Relaxed surfaces of Sr4Ga2Li2MgZn3N8 (P1)

Miller indices refer to the conventional cell with roughly a = 6.1 Å, b = 7.1 Å, c = 6.1 Å, alpha = 90.0°, beta = 90.0°, gamma = 90.0°. A slab's termination, or an adsorbate's site, needn't be the most stable one. Unless it was free, the lattice is the bulk crystal's, which may come from another functional.

A (101) slab (4 Ga, 4 Li, 2 Mg, 16 N, 8 Sr and 6 Zn atoms), relaxed in r2SCAN with the first 14 atoms held:
40
Lattice="7.1452 0 0 -0.0579 8.6476 0 0 0 23.8976" pbc="T T F"
N 1.766 0.096 10.27
N 5.32 0.315 10.34
N 0.054 6.216 11.451
N 3.37 6.212 11.464
Ga 1.693 7.325 11.704
Li 5.302 7.435 11.835
Sr 5.287 4.436 11.875
Li 1.895 1.124 12.023
Sr 1.731 4.116 12.054
Ga 5.284 1.255 12.183
N 3.635 2.36 12.413
N 6.943 2.394 12.417
N 1.707 8.265 13.532
N 5.278 8.505 13.619
Sr 1.654 7.975 7.734
Li 2.131 4.922 7.755
Ga 5.23 5.835 8.206
N 3.467 6.501 8.178
N 6.919 6.668 8.198
N 5.316 4.217 9.312
N 1.76 3.857 9.398
Mg 0.167 5.167 9.571
Sr 3.604 2.159 9.673
Sr 7.127 2.085 9.777
Zn 3.27 5.146 9.756
Zn 6.818 7.737 9.978
Zn 3.673 7.755 9.979
Zn 3.322 0.827 13.942
Mg 0.154 0.876 13.878
Sr 3.487 6.452 14.131
Zn 3.754 3.428 14.202
Zn 6.832 3.446 14.199
Sr -0.032 6.421 14.154
N 5.291 4.714 14.468
N 1.723 4.403 14.588
N 3.467 2.042 15.705
N 7.117 2.045 15.698
Ga 1.716 2.8 15.692
Li 5.313 3.522 16.058
Sr 5.286 0.6 16.184

A (101) slab (4 Ga, 4 Li, 2 Mg, 16 N, 8 Sr and 6 Zn atoms), relaxed in r2SCAN with the first 20 atoms held:
40
Lattice="7.1452 0 0 -0.0579 8.6476 0 0 0 23.8976" pbc="T T F"
Li 2.131 4.922 6.505
Sr 1.654 7.975 6.484
N 3.467 6.501 6.928
N 6.919 6.668 6.948
Ga 5.23 5.835 6.956
N 1.76 3.857 8.148
N 5.316 4.217 8.062
Mg 0.167 5.167 8.321
Sr 3.604 2.159 8.423
Sr 7.127 2.085 8.527
Zn 3.27 5.146 8.506
Zn 6.818 7.737 8.728
Zn 3.673 7.755 8.729
N 1.766 0.096 9.02
N 5.32 0.315 9.09
N 0.054 6.216 10.201
N 3.37 6.212 10.214
Ga 1.693 7.325 10.454
Sr 5.287 4.436 10.625
Li 5.302 7.435 10.585
Li 1.884 1.139 10.725
Sr 1.724 4.09 10.787
Ga 5.284 1.239 10.931
N 3.638 2.316 11.102
N 6.959 2.321 11.113
N 1.704 8.253 12.23
N 5.271 8.515 12.521
Mg 0.157 0.852 12.639
Zn 3.318 0.8 12.695
Zn 3.751 3.389 12.917
Zn 6.839 3.414 12.914
Sr -0.035 6.401 12.906
Sr 3.481 6.428 12.883
N 5.291 4.679 13.183
N 1.718 4.39 13.311
N 3.458 2.037 14.442
N 7.117 2.049 14.443
Ga 1.714 2.799 14.434
Li 5.321 3.503 14.771
Sr 5.282 0.605 14.963

A (101) slab with H added as an adsorbate (4 Ga, 1 H, 4 Li, 2 Mg, 16 N, 8 Sr and 6 Zn atoms, net moment 0.7 μB), relaxed in r2SCAN with the first 20 atoms held:
41
Lattice="7.1452 0 0 -0.0579 8.6476 0 0 0 23.8976" pbc="T T F"
Sr 5.286 0.6 6.463
Li 5.313 3.522 6.59
N 3.467 2.042 6.942
N 7.117 2.045 6.949
Ga 1.716 2.8 6.956
N 1.723 4.403 8.06
N 5.291 4.714 8.179
Zn 3.754 3.428 8.446
Zn 6.832 3.446 8.449
Sr -0.032 6.421 8.494
Sr 3.487 6.452 8.516
Zn 3.322 0.827 8.705
Mg 0.154 0.876 8.77
N 5.278 8.505 9.029
N 1.707 8.265 9.116
N 3.635 2.36 10.235
N 6.943 2.394 10.231
Ga 5.284 1.255 10.465
Li 1.895 1.124 10.625
Sr 1.731 4.116 10.594
Sr 5.305 4.443 10.816
Li 5.279 7.422 10.752
Ga 1.683 7.345 10.922
N 3.396 6.285 11.115
N 0.061 6.237 11.167
N 5.323 0.342 12.243
N 1.794 0.102 12.474
Zn 3.651 7.842 12.614
Zn 6.84 7.789 12.628
Sr 0.053 2.061 12.898
Zn 3.117 5.315 12.85
Sr 3.555 2.139 12.974
Mg 0.227 5.235 13.119
N 1.79 3.913 13.197
N 5.436 4.24 13.408
H 5.387 3.729 14.303
Ga 5.224 6.109 14.449
N 6.914 6.772 14.413
N 3.443 6.487 14.474
Li 2.317 4.704 14.963
Sr 1.678 8.01 15.054

A (101) slab with H added as an adsorbate (4 Ga, 1 H, 4 Li, 2 Mg, 16 N, 8 Sr and 6 Zn atoms, net moment 0.7 μB), relaxed in r2SCAN with the first 20 atoms held:
41
Lattice="7.1452 0 0 -0.0579 8.6476 0 0 0 23.8976" pbc="T T F"
Sr 5.286 0.6 6.463
Li 5.313 3.522 6.59
N 3.467 2.042 6.942
N 7.117 2.045 6.949
Ga 1.716 2.8 6.956
N 1.723 4.403 8.06
N 5.291 4.714 8.179
Zn 3.754 3.428 8.446
Zn 6.832 3.446 8.449
Sr -0.032 6.421 8.494
Sr 3.487 6.452 8.516
Zn 3.322 0.827 8.705
Mg 0.154 0.876 8.77
N 5.278 8.505 9.029
N 1.707 8.265 9.116
N 3.635 2.36 10.235
N 6.943 2.394 10.231
Ga 5.284 1.255 10.465
Li 1.895 1.124 10.625
Sr 1.731 4.116 10.594
Li 5.332 7.393 10.711
Sr 5.282 4.419 10.831
Ga 1.647 7.343 10.899
N 3.372 6.309 11.117
N 0.031 6.256 11.175
N 5.341 0.355 12.246
Zn 3.652 7.952 12.405
N 1.784 0.019 12.501
Zn 6.812 7.773 12.599
Zn 3.008 5.448 12.886
Sr 0.049 2.095 12.995
Sr 3.654 2.253 13.097
Mg 0.166 5.194 13.087
N 1.781 3.944 13.177
N 5.539 4.052 13.347
Ga 5.108 5.506 14.432
N 6.697 6.691 14.435
N 3.425 6.178 14.744
Li 2.306 4.527 14.999
H 6.303 7.414 15.04
Sr 1.807 7.843 14.996

A (101) slab with H added as an adsorbate (4 Ga, 1 H, 4 Li, 2 Mg, 16 N, 8 Sr and 6 Zn atoms, net moment 0.7 μB), relaxed in r2SCAN with the first 20 atoms held:
41
Lattice="7.1452 0 0 -0.0579 8.6476 0 0 0 23.8976" pbc="T T F"
Li 2.131 4.922 6.505
Sr 1.654 7.975 6.484
N 3.467 6.501 6.928
N 6.919 6.668 6.948
Ga 5.23 5.835 6.956
N 1.76 3.857 8.148
N 5.316 4.217 8.062
Mg 0.167 5.167 8.321
Sr 3.604 2.159 8.423
Sr 7.127 2.085 8.527
Zn 3.27 5.146 8.506
Zn 6.818 7.737 8.728
Zn 3.673 7.755 8.729
N 1.766 0.096 9.02
N 5.32 0.315 9.09
N 0.054 6.216 10.201
N 3.37 6.212 10.214
Ga 1.693 7.325 10.454
Sr 5.287 4.436 10.625
Li 5.302 7.435 10.585
Li 1.779 1.173 10.683
Ga 5.372 1.248 10.879
Sr 1.698 4.123 10.887
N 3.657 2.296 11.127
N 6.998 2.339 11.101
N 1.691 8.249 12.218
Zn 3.395 0.642 12.409
N 5.262 8.562 12.478
Mg 0.184 0.907 12.628
Zn 4.028 3.135 12.925
Sr 6.97 6.535 12.924
Sr 3.46 6.433 12.963
N 5.223 4.7 13.177
Zn 6.744 3.473 13.258
N 1.512 4.499 13.467
N 0.16 1.933 14.41
H 1.461 5.01 14.365
Ga 1.83 2.667 14.498
N 3.608 2.39 14.728
Li 4.687 4.085 15.016
Sr 5.305 0.755 15.097

A (101) slab with H added as an adsorbate (4 Ga, 1 H, 4 Li, 2 Mg, 16 N, 8 Sr and 6 Zn atoms, net moment 0.7 μB), relaxed in r2SCAN with the first 20 atoms held:
41
Lattice="7.1452 0 0 -0.0579 8.6476 0 0 0 23.8976" pbc="T T F"
Li 2.131 4.922 6.505
Sr 1.654 7.975 6.484
N 3.467 6.501 6.928
N 6.919 6.668 6.948
Ga 5.23 5.835 6.956
N 1.76 3.857 8.148
N 5.316 4.217 8.062
Mg 0.167 5.167 8.321
Sr 3.604 2.159 8.423
Sr 7.127 2.085 8.527
Zn 3.27 5.146 8.506
Zn 6.818 7.737 8.728
Zn 3.673 7.755 8.729
N 1.766 0.096 9.02
N 5.32 0.315 9.09
N 0.054 6.216 10.201
N 3.37 6.212 10.214
Ga 1.693 7.325 10.454
Sr 5.287 4.436 10.625
Li 5.302 7.435 10.585
Li 1.723 1.18 10.712
Sr 1.778 4.144 10.814
Ga 5.395 1.241 10.9
N 7.041 2.296 11.103
N 3.681 2.261 11.191
N 1.687 8.22 12.25
Zn 3.423 0.511 12.288
N 5.289 8.571 12.515
Mg 0.189 0.86 12.73
Zn 6.856 3.405 12.826
Zn 3.9 3.2 13.02
Sr 7.045 6.424 12.969
N 5.293 4.622 13.16
Sr 3.436 6.29 13.168
N 1.603 4.462 13.311
N 7.117 2.107 14.46
Ga 1.627 2.989 14.507
N 3.434 2.465 14.92
Li 5.798 3.791 14.883
Sr 5.205 0.708 15.039
H 3.684 3.248 15.541
